Relaxed structures from a DFT study of atomic H adsorbed on bare Cu(100)

They can include metastable forms and reference structures, such as a clean host or a free molecule. Learned potentials proposed many of the starting structures, and made any amorphous part.

A slab (Cu64H), relaxed in r2SCAN+rVV10 with the first 32 atoms held:
65
Lattice="10.07 0 0 0 10.07 0 0 0 22" pbc="T T F"
Cu 1.259 1.259 5
Cu 3.776 1.259 5
Cu 6.294 1.259 5
Cu 8.811 1.259 5
Cu 1.259 3.776 5
Cu 3.776 3.776 5
Cu 6.294 3.776 5
Cu 8.811 3.776 5
Cu 1.259 6.294 5
Cu 3.776 6.294 5
Cu 6.294 6.294 5
Cu 8.811 6.294 5
Cu 1.259 8.811 5
Cu 3.776 8.811 5
Cu 6.294 8.811 5
Cu 8.811 8.811 5
Cu 0 0 6.78
Cu 2.518 0 6.78
Cu 5.035 0 6.78
Cu 7.553 0 6.78
Cu 0 2.518 6.78
Cu 2.518 2.518 6.78
Cu 5.035 2.518 6.78
Cu 7.553 2.518 6.78
Cu 0 5.035 6.78
Cu 2.518 5.035 6.78
Cu 5.035 5.035 6.78
Cu 7.553 5.035 6.78
Cu 0 7.553 6.78
Cu 2.518 7.553 6.78
Cu 5.035 7.553 6.78
Cu 7.553 7.553 6.78
Cu 1.259 1.259 8.575
Cu 3.774 1.259 8.57
Cu 6.296 1.259 8.57
Cu 8.812 1.259 8.575
Cu 1.26 3.774 8.572
Cu 3.787 3.789 8.588
Cu 6.283 3.789 8.587
Cu 8.81 3.774 8.573
Cu 1.26 6.294 8.57
Cu 3.773 6.294 8.556
Cu 6.298 6.294 8.555
Cu 8.811 6.294 8.571
Cu 1.26 8.814 8.572
Cu 3.787 8.799 8.588
Cu 6.283 8.799 8.587
Cu 8.81 8.814 8.573
Cu 0 0.001 10.308
Cu 2.521 0.002 10.307
Cu 5.035 -0.001 10.304
Cu 7.549 0.002 10.307
Cu 0 2.517 10.308
Cu 2.521 2.516 10.307
Cu 5.035 2.519 10.304
Cu 7.549 2.516 10.307
Cu 0 5.036 10.305
Cu 2.501 5.033 10.304
Cu 7.57 5.032 10.304
Cu 0 7.552 10.305
Cu 2.5 7.556 10.304
Cu 7.57 7.556 10.304
Cu 5.036 5.052 10.373
Cu 5.035 7.536 10.373
H 5.044 6.294 11.438

A slab (Cu64H), relaxed in rev-vdW-DF2 with the first 32 atoms held:
65
Lattice="10.204 0 0 0 10.204 0 0 0 22.2926" pbc="T T F"
Cu 1.276 1.276 5.067
Cu 3.826 1.276 5.067
Cu 6.378 1.276 5.067
Cu 8.928 1.276 5.067
Cu 1.276 3.826 5.067
Cu 3.826 3.826 5.067
Cu 6.378 3.826 5.067
Cu 8.928 3.826 5.067
Cu 1.276 6.378 5.067
Cu 3.826 6.378 5.067
Cu 6.378 6.378 5.067
Cu 8.928 6.378 5.067
Cu 1.276 8.928 5.067
Cu 3.826 8.928 5.067
Cu 6.378 8.928 5.067
Cu 8.928 8.928 5.067
Cu 0 0 6.87
Cu 2.551 0 6.87
Cu 5.102 0 6.87
Cu 7.653 0 6.87
Cu 0 2.551 6.87
Cu 2.551 2.551 6.87
Cu 5.102 2.551 6.87
Cu 7.653 2.551 6.87
Cu 0 5.102 6.87
Cu 2.551 5.102 6.87
Cu 5.102 5.102 6.87
Cu 7.653 5.102 6.87
Cu 0 7.653 6.87
Cu 2.551 7.653 6.87
Cu 5.102 7.653 6.87
Cu 7.653 7.653 6.87
Cu 1.276 6.378 8.624
Cu 1.276 1.276 8.681
Cu 3.829 1.275 8.684
Cu 6.378 1.276 8.69
Cu 8.926 1.276 8.684
Cu 1.276 3.823 8.68
Cu 3.815 3.838 8.701
Cu 6.378 3.824 8.684
Cu 8.94 3.838 8.701
Cu 3.83 6.378 8.68
Cu 6.378 6.378 8.681
Cu 8.926 6.377 8.681
Cu 1.276 8.931 8.681
Cu 3.816 8.918 8.701
Cu 6.378 8.932 8.684
Cu 8.939 8.918 8.7
Cu 0.002 -0.001 10.442
Cu 5.102 0.002 10.446
Cu 7.652 0.001 10.446
Cu 0.003 2.554 10.442
Cu 2.549 2.553 10.442
Cu 5.102 2.551 10.445
Cu 7.652 2.551 10.446
Cu 5.099 5.104 10.443
Cu 7.655 5.104 10.442
Cu 5.101 7.652 10.442
Cu 7.656 7.651 10.442
Cu 2.549 10.201 10.443
Cu 0.017 5.119 10.472
Cu 2.534 5.119 10.473
Cu 0.017 7.637 10.47
Cu 2.535 7.636 10.472
H 1.276 6.378 11.095

A slab (Cu64H), relaxed in vdW-DF2 with the first 32 atoms held:
65
Lattice="10.6168 0 0 0 10.6168 0 0 0 23.1946" pbc="T T F"
Cu 1.327 1.327 5.271
Cu 3.981 1.327 5.271
Cu 6.636 1.327 5.271
Cu 9.289 1.327 5.271
Cu 1.327 3.981 5.271
Cu 3.981 3.981 5.271
Cu 6.636 3.981 5.271
Cu 9.289 3.981 5.271
Cu 1.327 6.636 5.271
Cu 3.981 6.636 5.271
Cu 6.636 6.636 5.271
Cu 9.289 6.636 5.271
Cu 1.327 9.289 5.271
Cu 3.981 9.289 5.271
Cu 6.636 9.289 5.271
Cu 9.289 9.289 5.271
Cu 0 0 7.148
Cu 2.655 0 7.148
Cu 5.308 0 7.148
Cu 7.963 0 7.148
Cu 0 2.655 7.148
Cu 2.655 2.655 7.148
Cu 5.308 2.655 7.148
Cu 7.963 2.655 7.148
Cu 0 5.308 7.148
Cu 2.655 5.308 7.148
Cu 5.308 5.308 7.148
Cu 7.963 5.308 7.148
Cu 0 7.963 7.148
Cu 2.655 7.963 7.148
Cu 5.308 7.963 7.148
Cu 7.963 7.963 7.148
Cu 1.327 6.636 8.936
Cu 1.327 1.327 9.029
Cu 3.985 1.327 9.034
Cu 6.636 1.327 9.039
Cu 9.287 1.327 9.034
Cu 1.328 3.981 9.032
Cu 6.636 3.978 9.034
Cu 3.983 6.636 9.032
Cu 6.636 6.636 9.029
Cu 9.29 6.635 9.033
Cu 1.327 9.29 9.033
Cu 6.636 9.294 9.034
Cu 3.964 3.999 9.058
Cu 9.306 3.998 9.058
Cu 3.965 9.273 9.058
Cu 9.306 9.274 9.057
Cu 5.308 0.002 10.858
Cu 7.962 0.002 10.859
Cu 0.003 2.659 10.854
Cu 2.652 2.658 10.854
Cu 5.309 2.654 10.858
Cu 7.962 2.654 10.858
Cu 0.024 5.333 10.894
Cu 2.63 5.333 10.896
Cu 5.304 5.311 10.855
Cu 7.967 5.311 10.854
Cu 0.024 7.939 10.893
Cu 2.631 7.938 10.895
Cu 5.306 7.961 10.854
Cu 7.968 7.96 10.854
Cu 0.003 10.614 10.854
Cu 2.651 10.612 10.855
H 1.331 6.639 11.527

A slab (Cu64H), relaxed in RPBE with the first 32 atoms held:
65
Lattice="10.3882 0 0 0 10.3882 0 0 0 22.6952" pbc="T T F"
Cu 1.299 1.299 5.158
Cu 3.895 1.299 5.158
Cu 6.493 1.299 5.158
Cu 9.089 1.299 5.158
Cu 1.299 3.895 5.158
Cu 3.895 3.895 5.158
Cu 6.493 3.895 5.158
Cu 9.089 3.895 5.158
Cu 1.299 6.493 5.158
Cu 3.895 6.493 5.158
Cu 6.493 6.493 5.158
Cu 9.089 6.493 5.158
Cu 1.299 9.089 5.158
Cu 3.895 9.089 5.158
Cu 6.493 9.089 5.158
Cu 9.089 9.089 5.158
Cu 0 0 6.994
Cu 2.598 0 6.994
Cu 5.194 0 6.994
Cu 7.792 0 6.994
Cu 0 2.598 6.994
Cu 2.598 2.598 6.994
Cu 5.194 2.598 6.994
Cu 7.792 2.598 6.994
Cu 0 5.194 6.994
Cu 2.598 5.194 6.994
Cu 5.194 5.194 6.994
Cu 7.792 5.194 6.994
Cu 0 7.792 6.994
Cu 2.598 7.792 6.994
Cu 5.194 7.792 6.994
Cu 7.792 7.792 6.994
Cu 1.299 1.299 8.835
Cu 3.898 1.298 8.839
Cu 6.493 1.299 8.844
Cu 9.088 1.299 8.839
Cu 1.299 3.892 8.835
Cu 6.493 3.894 8.839
Cu 1.299 6.493 8.771
Cu 3.899 6.493 8.835
Cu 6.493 6.493 8.835
Cu 9.088 6.492 8.836
Cu 1.299 9.092 8.836
Cu 6.493 9.093 8.839
Cu 3.882 3.909 8.858
Cu 9.103 3.909 8.858
Cu 3.883 9.077 8.858
Cu 9.102 9.077 8.857
Cu 5.194 0.002 10.621
Cu 7.79 0.002 10.622
Cu 0.003 2.6 10.618
Cu 2.595 2.6 10.618
Cu 5.195 2.597 10.621
Cu 7.79 2.597 10.621
Cu 5.19 5.197 10.618
Cu 7.794 5.196 10.618
Cu 5.192 7.79 10.617
Cu 7.795 7.789 10.618
Cu 0.003 10.387 10.617
Cu 2.595 10.384 10.618
Cu 0.023 5.217 10.652
Cu 2.574 5.217 10.653
Cu 0.023 7.769 10.65
Cu 2.575 7.768 10.652
H 1.3 6.494 11.27
